Relaxed surfaces of Hf2SbB (P63/mmc)

Miller indices refer to the conventional cell with roughly a = 3.5 Å, c = 13.7 Å. A slab's termination, or an adsorbate's site, needn't be the most stable one. Unless it was free, the lattice is the bulk crystal's, which may come from another functional.

A (0001) slab (2 B, 4 Hf and 2 Sb atoms), relaxed in r2SCAN with the first 3 atoms held:
8
Lattice="3.5117 0 0 -1.7559 3.0412 0 0 0 26.6026" pbc="T T F"
B 0 0 10.95
Hf 1.756 1.014 12.202
Sb 0 2.027 14.401
Sb 1.756 1.014 7.315
Hf 0 2.027 9.68
Hf 1.756 1.014 16.634
B 0 0 17.918
Hf 0 2.027 19.036

A (10-10) slab (8 B, 16 Hf and 8 Sb atoms), relaxed in r2SCAN:
32
Lattice="3.5117 0 0 0 13.801 0 0 0 28.1787" pbc="T T F"
Sb 1.756 10.351 7.097
Hf 0 8.41 8.602
Hf 0 12.292 8.602
B 1.756 7.158 9.529
B 1.756 13.544 9.529
Hf 0 1.069 10.487
Hf 0 5.832 10.487
Sb 0 10.351 10.64
Sb 1.756 3.45 10.971
Hf 1.756 8.235 11.626
Hf 1.756 12.467 11.626
B 0 6.938 12.576
B 0 13.764 12.576
Hf 1.756 1.26 13.511
Hf 1.756 5.64 13.511
Sb 1.756 10.351 13.804
Sb 0 3.45 14.374
Hf 0 8.161 14.668
Hf 0 12.541 14.668
B 1.756 0.037 15.602
B 1.756 6.863 15.602
Hf 0 1.334 16.552
Hf 0 5.567 16.552
Sb 0 10.351 17.208
Sb 1.756 3.45 17.539
Hf 1.756 7.969 17.691
Hf 1.756 12.732 17.691
B 0 0.257 18.65
B 0 6.643 18.65
Hf 1.756 1.509 19.577
Hf 1.756 5.391 19.577
Sb 0 3.45 21.081

A (10-11) slab (8 B, 16 Hf and 8 Sb atoms), relaxed in r2SCAN with the first 13 atoms held:
32
Lattice="3.5117 0 0 1.7559 14.1321 0 0 0 27.8918" pbc="T T F"
B 3.512 12.169 11.729
Sb 1.756 8.581 11.977
Hf 3.512 6.216 12.494
Hf 1.756 13.173 12.989
B 1.756 4.775 13.214
Hf 3.512 10.51 13.44
Hf 3.512 3.335 13.935
Sb 1.756 0.97 14.452
B 1.756 11.514 14.699
Sb 3.512 7.927 14.947
Hf 1.756 5.562 15.464
Hf 3.512 12.519 15.959
B 3.512 4.121 16.184
Hf 3.512 11.839 7.718
Sb 3.512 9.179 8.501
B 1.756 12.802 8.734
Hf 1.756 6.978 9.673
Hf 3.512 13.768 10.093
B 3.512 5.56 10.223
Hf 1.756 11.094 10.463
Hf 1.756 4.093 10.974
Sb 3.512 1.733 11.16
Hf 1.756 9.853 16.547
Hf 1.756 2.665 16.882
Sb 3.512 0.304 17.38
B 3.512 11.003 17.726
Sb 1.756 7.223 18.163
Hf 3.512 4.821 18.411
Hf 1.756 12.036 18.894
B 1.756 3.301 19.137
Hf 3.512 1.874 19.742
Sb 3.512 13.716 20.697

A (10-12) slab (8 B, 16 Hf and 8 Sb atoms), relaxed in r2SCAN:
32
Lattice="3.5117 0 0 0 15.0819 0 0 0 26.2138" pbc="T T F"
Hf 0 10.648 7.633
Sb 0 7.884 7.936
Hf 1.756 5.538 8.755
B 1.756 11.342 8.833
B 0 4.054 9.037
Sb 0 0.024 9.104
Hf 1.756 2.433 9.45
Hf 1.756 9.361 10.213
Hf 0 12.123 10.306
Sb 1.756 6.68 11.332
Hf 0 4.242 11.395
B 0 10.142 11.654
B 1.756 2.689 11.782
Sb 1.756 13.767 12.012
Hf 0 1.108 12.068
Hf 0 8.212 13.145
Hf 1.756 10.913 13.069
Hf 1.756 2.936 14.145
Sb 0 5.358 14.202
B 0 1.355 14.432
B 1.756 8.984 14.56
Hf 1.756 14.884 14.819
Sb 0 12.445 14.882
Hf 1.756 7.002 15.908
Hf 0 9.764 16.001
Hf 0 1.61 16.764
Sb 1.756 4.02 17.11
B 1.756 15.071 17.177
B 0 7.783 17.381
Hf 0 13.587 17.459
Sb 1.756 11.242 18.278
Hf 1.756 8.477 18.581

A (0001) slab (8 B, 16 Hf and 8 Sb atoms), relaxed in r2SCAN:
32
Lattice="6.0825 0 0 0 7.0234 0 0 0 28.801" pbc="T T F"
Sb 3.021 5.855 7.342
Sb 4.123 3.325 7.412
Hf 2.144 0.065 9.748
Hf 5.063 1.897 9.709
Hf 2.16 3.68 9.675
Hf 5.072 5.336 9.652
B 0.058 0.094 10.826
B 3.09 1.879 10.925
B 0.075 3.621 10.869
B 3.117 5.369 10.988
Hf 1.058 1.87 12.126
Hf 1.069 5.365 12.144
Hf 4.135 0.108 12.159
Hf 4.137 3.626 12.174
Sb 2.088 0.107 14.368
Sb 5.136 1.85 14.397
Sb 2.094 3.616 14.366
Sb 5.129 5.385 14.401
Hf 4.099 0.114 16.641
Hf 1.099 1.873 16.595
Hf 4.11 3.61 16.622
Hf 1.091 5.375 16.603
B 0.049 0.123 17.841
B 0.076 3.615 17.778
B 3.118 1.864 17.901
B 3.099 5.365 17.937
Hf 5.184 5.332 19.016
Hf 2.021 0.143 19.06
Hf 5.205 1.927 19.094
Hf 2.031 3.581 19.112
Sb 1.079 1.573 21.357
Sb 0.01 4.12 21.423
